Relaxed structures from a DFT study of P2 adsorbed on Ru(10-15)

They can include metastable forms and reference structures, such as a clean host or a free molecule. Learned potentials proposed many of the starting structures, and made any amorphous part.

A slab (P2Ru80), relaxed in rev-vdW-DF2 with the first 40 atoms held:
82
Lattice="12.5651 0 0 -1.1695 10.7792 0 0 0 22.5" pbc="T T F"
Ru 6.883 0.747 6
Ru 6.591 3.442 6
Ru 6.299 6.136 6
Ru 6.006 8.831 6
Ru 0.308 0.034 6.134
Ru 0.016 2.728 6.134
Ru -0.276 5.423 6.134
Ru -0.569 8.118 6.134
Ru 4.544 1.856 6.804
Ru 4.252 4.551 6.804
Ru 3.96 7.246 6.804
Ru 3.667 9.941 6.804
Ru 10.535 1.143 6.937
Ru 10.242 3.838 6.937
Ru 9.95 6.533 6.937
Ru 9.657 9.227 6.937
Ru 2.498 0.271 7.607
Ru 2.205 2.966 7.607
Ru 1.913 5.661 7.607
Ru 1.621 8.355 7.607
Ru 8.196 2.252 7.741
Ru 7.903 4.947 7.741
Ru 7.611 7.642 7.741
Ru 7.318 10.337 7.741
Ru 0.159 1.381 8.411
Ru -0.134 4.075 8.411
Ru -0.426 6.77 8.411
Ru -0.718 9.465 8.411
Ru 6.149 0.667 8.544
Ru 5.857 3.362 8.544
Ru 5.564 6.057 8.544
Ru 5.272 8.752 8.544
Ru 10.385 2.49 9.214
Ru 10.092 5.185 9.214
Ru 9.8 7.88 9.214
Ru 9.508 10.574 9.214
Ru 3.81 1.777 9.348
Ru 3.518 4.471 9.348
Ru 3.225 7.166 9.348
Ru 2.933 9.861 9.348
Ru 8.333 0.915 10.009
Ru 8.054 3.599 10.01
Ru 7.754 6.293 10.007
Ru 7.46 8.983 10.012
Ru 1.775 0.193 10.117
Ru 1.474 2.892 10.105
Ru 1.185 5.577 10.107
Ru 0.894 8.275 10.118
Ru 5.984 2.026 10.779
Ru 5.713 4.709 10.799
Ru 5.398 7.384 10.765
Ru 5.131 10.099 10.807
Ru 11.979 1.291 10.949
Ru 11.677 3.992 10.936
Ru 11.39 6.7 10.948
Ru 11.105 9.383 10.95
Ru 3.94 0.427 11.644
Ru 3.639 3.12 11.646
Ru 3.054 8.512 11.64
Ru 9.639 2.428 11.74
Ru 9.333 5.099 11.736
Ru 3.34 5.812 11.652
Ru 9.057 7.768 11.759
Ru 8.752 10.516 11.76
Ru 1.625 1.56 12.314
Ru 1.282 4.233 12.32
Ru 1.032 6.906 12.321
Ru 0.719 9.624 12.335
Ru 7.56 0.861 12.528
Ru 7.262 3.518 12.467
Ru 6.94 6.205 12.471
Ru 6.647 8.888 12.534
Ru 11.918 2.657 13.087
Ru 11.611 5.34 13.086
Ru 11.385 8.025 13.134
Ru 11.078 10.757 13.121
Ru 5.306 1.947 13.23
Ru 5.022 4.631 13.232
Ru 4.707 7.319 13.226
Ru 4.395 10.021 13.25
P 9.405 9.177 13.687
P 7.469 10.341 14.159

A slab (P2Ru80), relaxed in rev-vdW-DF2 with the first 40 atoms held:
82
Lattice="12.5651 0 0 -1.1695 10.7792 0 0 0 22.5" pbc="T T F"
Ru 6.883 0.747 6
Ru 6.591 3.442 6
Ru 6.299 6.136 6
Ru 6.006 8.831 6
Ru 0.308 0.034 6.134
Ru 0.016 2.728 6.134
Ru -0.276 5.423 6.134
Ru -0.569 8.118 6.134
Ru 4.544 1.856 6.804
Ru 4.252 4.551 6.804
Ru 3.96 7.246 6.804
Ru 3.667 9.941 6.804
Ru 10.535 1.143 6.937
Ru 10.242 3.838 6.937
Ru 9.95 6.533 6.937
Ru 9.657 9.227 6.937
Ru 2.498 0.271 7.607
Ru 2.205 2.966 7.607
Ru 1.913 5.661 7.607
Ru 1.621 8.355 7.607
Ru 8.196 2.252 7.741
Ru 7.903 4.947 7.741
Ru 7.611 7.642 7.741
Ru 7.318 10.337 7.741
Ru 0.159 1.381 8.411
Ru -0.134 4.075 8.411
Ru -0.426 6.77 8.411
Ru -0.718 9.465 8.411
Ru 6.149 0.667 8.544
Ru 5.857 3.362 8.544
Ru 5.564 6.057 8.544
Ru 5.272 8.752 8.544
Ru 10.385 2.49 9.214
Ru 10.092 5.185 9.214
Ru 9.8 7.88 9.214
Ru 9.508 10.574 9.214
Ru 3.81 1.777 9.348
Ru 3.518 4.471 9.348
Ru 3.225 7.166 9.348
Ru 2.933 9.861 9.348
Ru 8.338 0.904 10.027
Ru 8.061 3.602 10.01
Ru 7.753 6.293 10.027
Ru 7.476 8.991 10.01
Ru 1.758 0.192 10.128
Ru 1.474 2.886 10.149
Ru 1.173 5.582 10.128
Ru 0.889 8.276 10.15
Ru 5.991 2.029 10.812
Ru 5.702 4.695 10.812
Ru 5.407 7.418 10.811
Ru 5.117 10.085 10.811
Ru 11.969 1.3 10.937
Ru 11.672 3.993 10.94
Ru 11.384 6.689 10.937
Ru 11.088 9.383 10.94
Ru 3.979 0.432 11.536
Ru 3.394 5.822 11.536
Ru 3.622 3.119 11.611
Ru 3.037 8.509 11.611
Ru 9.62 2.408 11.758
Ru 9.324 5.1 11.762
Ru 9.036 7.797 11.758
Ru 8.739 10.49 11.762
Ru 1.581 1.542 12.411
Ru 1.288 4.224 12.409
Ru 0.997 6.931 12.411
Ru 0.704 9.614 12.409
Ru 7.512 0.815 12.504
Ru 7.283 3.518 12.476
Ru 6.927 6.206 12.504
Ru 6.698 8.908 12.476
Ru 11.888 2.652 13.079
Ru 11.534 5.344 13.089
Ru 11.303 8.042 13.079
Ru 10.947 10.734 13.088
Ru 5.264 1.94 13.264
Ru 4.974 4.622 13.263
Ru 4.679 7.33 13.264
Ru 4.389 10.011 13.263
P 3.352 0.367 13.761
P 2.769 5.754 13.762

A slab (P2Ru80), relaxed in rev-vdW-DF2 with the first 40 atoms held:
82
Lattice="12.5651 0 0 -1.1695 10.7792 0 0 0 22.5" pbc="T T F"
Ru 6.883 0.747 6
Ru 6.591 3.442 6
Ru 6.299 6.136 6
Ru 6.006 8.831 6
Ru 0.308 0.034 6.134
Ru 0.016 2.728 6.134
Ru -0.276 5.423 6.134
Ru -0.569 8.118 6.134
Ru 4.544 1.856 6.804
Ru 4.252 4.551 6.804
Ru 3.96 7.246 6.804
Ru 3.667 9.941 6.804
Ru 10.535 1.143 6.937
Ru 10.242 3.838 6.937
Ru 9.95 6.533 6.937
Ru 9.657 9.227 6.937
Ru 2.498 0.271 7.607
Ru 2.205 2.966 7.607
Ru 1.913 5.661 7.607
Ru 1.621 8.355 7.607
Ru 8.196 2.252 7.741
Ru 7.903 4.947 7.741
Ru 7.611 7.642 7.741
Ru 7.318 10.337 7.741
Ru 0.159 1.381 8.411
Ru -0.134 4.075 8.411
Ru -0.426 6.77 8.411
Ru -0.718 9.465 8.411
Ru 6.149 0.667 8.544
Ru 5.857 3.362 8.544
Ru 5.564 6.057 8.544
Ru 5.272 8.752 8.544
Ru 10.385 2.49 9.214
Ru 10.092 5.185 9.214
Ru 9.8 7.88 9.214
Ru 9.508 10.574 9.214
Ru 3.81 1.777 9.348
Ru 3.518 4.471 9.348
Ru 3.225 7.166 9.348
Ru 2.933 9.861 9.348
Ru 8.348 0.906 10.011
Ru 8.049 3.599 10.013
Ru 7.753 6.295 10.01
Ru 7.465 8.991 10.012
Ru 1.768 0.189 10.115
Ru 1.476 2.889 10.116
Ru 1.181 5.576 10.113
Ru 0.887 8.281 10.111
Ru 5.998 2.008 10.803
Ru 5.706 4.705 10.798
Ru 5.41 7.407 10.798
Ru 5.122 10.106 10.799
Ru 11.966 1.298 10.938
Ru 11.677 3.988 10.938
Ru 11.091 9.388 10.938
Ru 11.406 6.69 10.967
Ru 3.93 0.43 11.639
Ru 3.636 3.116 11.643
Ru 3.339 5.812 11.637
Ru 3.048 8.514 11.646
Ru 9.63 2.409 11.736
Ru 8.752 10.491 11.737
Ru 9.373 5.056 11.752
Ru 9.07 7.851 11.751
Ru 1.572 1.534 12.322
Ru 1.297 4.224 12.339
Ru 1.021 6.928 12.313
Ru 0.712 9.623 12.338
Ru 7.554 0.821 12.476
Ru 7.237 3.483 12.476
Ru 6.646 8.931 12.475
Ru 6.901 6.204 12.563
Ru 11.9 2.641 13.09
Ru 11.022 10.751 13.091
Ru 5.311 1.936 13.237
Ru 4.993 4.616 13.237
Ru 11.667 5.371 13.163
Ru 4.697 7.343 13.236
Ru 11.377 8.035 13.163
Ru 4.43 10.027 13.233
P 8.957 6.425 13.595
P 10.706 6.615 14.919

A slab (P2Ru80), relaxed in rev-vdW-DF2 with the first 40 atoms held:
82
Lattice="12.5651 0 0 -1.1695 10.7792 0 0 0 22.5" pbc="T T F"
Ru 6.883 0.747 6
Ru 6.591 3.442 6
Ru 6.299 6.136 6
Ru 6.006 8.831 6
Ru 0.308 0.034 6.134
Ru 0.016 2.728 6.134
Ru -0.276 5.423 6.134
Ru -0.569 8.118 6.134
Ru 4.544 1.856 6.804
Ru 4.252 4.551 6.804
Ru 3.96 7.246 6.804
Ru 3.667 9.941 6.804
Ru 10.535 1.143 6.937
Ru 10.242 3.838 6.937
Ru 9.95 6.533 6.937
Ru 9.657 9.227 6.937
Ru 2.498 0.271 7.607
Ru 2.205 2.966 7.607
Ru 1.913 5.661 7.607
Ru 1.621 8.355 7.607
Ru 8.196 2.252 7.741
Ru 7.903 4.947 7.741
Ru 7.611 7.642 7.741
Ru 7.318 10.337 7.741
Ru 0.159 1.381 8.411
Ru -0.134 4.075 8.411
Ru -0.426 6.77 8.411
Ru -0.718 9.465 8.411
Ru 6.149 0.667 8.544
Ru 5.857 3.362 8.544
Ru 5.564 6.057 8.544
Ru 5.272 8.752 8.544
Ru 10.385 2.49 9.214
Ru 10.092 5.185 9.214
Ru 9.8 7.88 9.214
Ru 9.508 10.574 9.214
Ru 3.81 1.777 9.348
Ru 3.518 4.471 9.348
Ru 3.225 7.166 9.348
Ru 2.933 9.861 9.348
Ru 8.353 0.901 10.003
Ru 8.052 3.603 10.009
Ru 7.766 6.295 10.001
Ru 7.459 8.994 10.018
Ru 1.761 0.197 10.105
Ru 1.476 2.886 10.126
Ru 1.176 5.574 10.106
Ru 0.887 8.275 10.121
Ru 6.003 2.01 10.795
Ru 5.709 4.714 10.796
Ru 5.407 7.392 10.81
Ru 5.109 10.11 10.809
Ru 11.967 1.298 10.929
Ru 11.679 3.993 10.926
Ru 11.394 6.681 10.935
Ru 11.101 9.393 10.934
Ru 3.91 0.437 11.64
Ru 3.636 3.122 11.643
Ru 3.327 5.798 11.64
Ru 3.086 8.516 11.577
Ru 9.62 2.406 11.746
Ru 9.33 5.103 11.749
Ru 9.007 7.797 11.743
Ru 8.746 10.491 11.746
Ru 1.562 1.541 12.33
Ru 1.274 4.219 12.331
Ru 0.987 6.925 12.404
Ru 0.694 9.617 12.402
Ru 7.583 0.838 12.466
Ru 7.252 3.513 12.472
Ru 7 6.197 12.469
Ru 6.653 8.902 12.493
Ru 11.883 2.655 13.073
Ru 11.567 5.303 13.085
Ru 11.215 8.034 13.088
Ru 10.974 10.774 13.085
Ru 5.318 1.944 13.225
Ru 5.029 4.632 13.227
Ru 4.725 7.29 13.277
Ru 4.423 10.062 13.279
P 2.748 8.473 13.891
P 0.553 8.246 14.437

A slab (P2Ru80), relaxed in rev-vdW-DF2 with the first 40 atoms held:
82
Lattice="12.5651 0 0 -1.1695 10.7792 0 0 0 22.5" pbc="T T F"
Ru 6.883 0.747 6
Ru 6.591 3.442 6
Ru 6.299 6.136 6
Ru 6.006 8.831 6
Ru 0.308 0.034 6.134
Ru 0.016 2.728 6.134
Ru -0.276 5.423 6.134
Ru -0.569 8.118 6.134
Ru 4.544 1.856 6.804
Ru 4.252 4.551 6.804
Ru 3.96 7.246 6.804
Ru 3.667 9.941 6.804
Ru 10.535 1.143 6.937
Ru 10.242 3.838 6.937
Ru 9.95 6.533 6.937
Ru 9.657 9.227 6.937
Ru 2.498 0.271 7.607
Ru 2.205 2.966 7.607
Ru 1.913 5.661 7.607
Ru 1.621 8.355 7.607
Ru 8.196 2.252 7.741
Ru 7.903 4.947 7.741
Ru 7.611 7.642 7.741
Ru 7.318 10.337 7.741
Ru 0.159 1.381 8.411
Ru -0.134 4.075 8.411
Ru -0.426 6.77 8.411
Ru -0.718 9.465 8.411
Ru 6.149 0.667 8.544
Ru 5.857 3.362 8.544
Ru 5.564 6.057 8.544
Ru 5.272 8.752 8.544
Ru 10.385 2.49 9.214
Ru 10.092 5.185 9.214
Ru 9.8 7.88 9.214
Ru 9.508 10.574 9.214
Ru 3.81 1.777 9.348
Ru 3.518 4.471 9.348
Ru 3.225 7.166 9.348
Ru 2.933 9.861 9.348
Ru 8.35 0.906 10.004
Ru 8.05 3.598 10.021
Ru 7.764 6.298 10.004
Ru 7.471 8.991 10.006
Ru 1.765 0.189 10.118
Ru 1.461 2.886 10.115
Ru 1.179 5.582 10.118
Ru 0.892 8.277 10.118
Ru 6.001 2.009 10.805
Ru 5.706 4.716 10.807
Ru 5.421 7.4 10.791
Ru 5.129 10.106 10.79
Ru 11.966 1.298 10.926
Ru 11.672 3.992 10.925
Ru 11.379 6.691 10.93
Ru 11.086 9.383 10.932
Ru 3.924 0.418 11.637
Ru 3.688 3.127 11.594
Ru 3.338 5.823 11.637
Ru 9.045 7.798 11.741
Ru 3.045 8.509 11.655
Ru 8.751 10.486 11.747
Ru 9.605 2.405 11.774
Ru 9.321 5.107 11.752
Ru 0.98 6.936 12.327
Ru 0.695 9.604 12.327
Ru 1.566 1.485 12.385
Ru 1.262 4.274 12.385
Ru 7.569 0.82 12.476
Ru 7.281 3.515 12.476
Ru 6.982 6.215 12.475
Ru 6.678 8.906 12.465
Ru 11.77 2.639 13.078
Ru 11.57 5.353 13.071
Ru 11.302 8.044 13.078
Ru 10.996 10.729 13.075
Ru 4.74 7.337 13.222
Ru 4.446 10.019 13.22
Ru 5.322 1.822 13.306
Ru 5.002 4.751 13.307
P 2.721 3.022 13.747
P 4.612 3.225 14.995
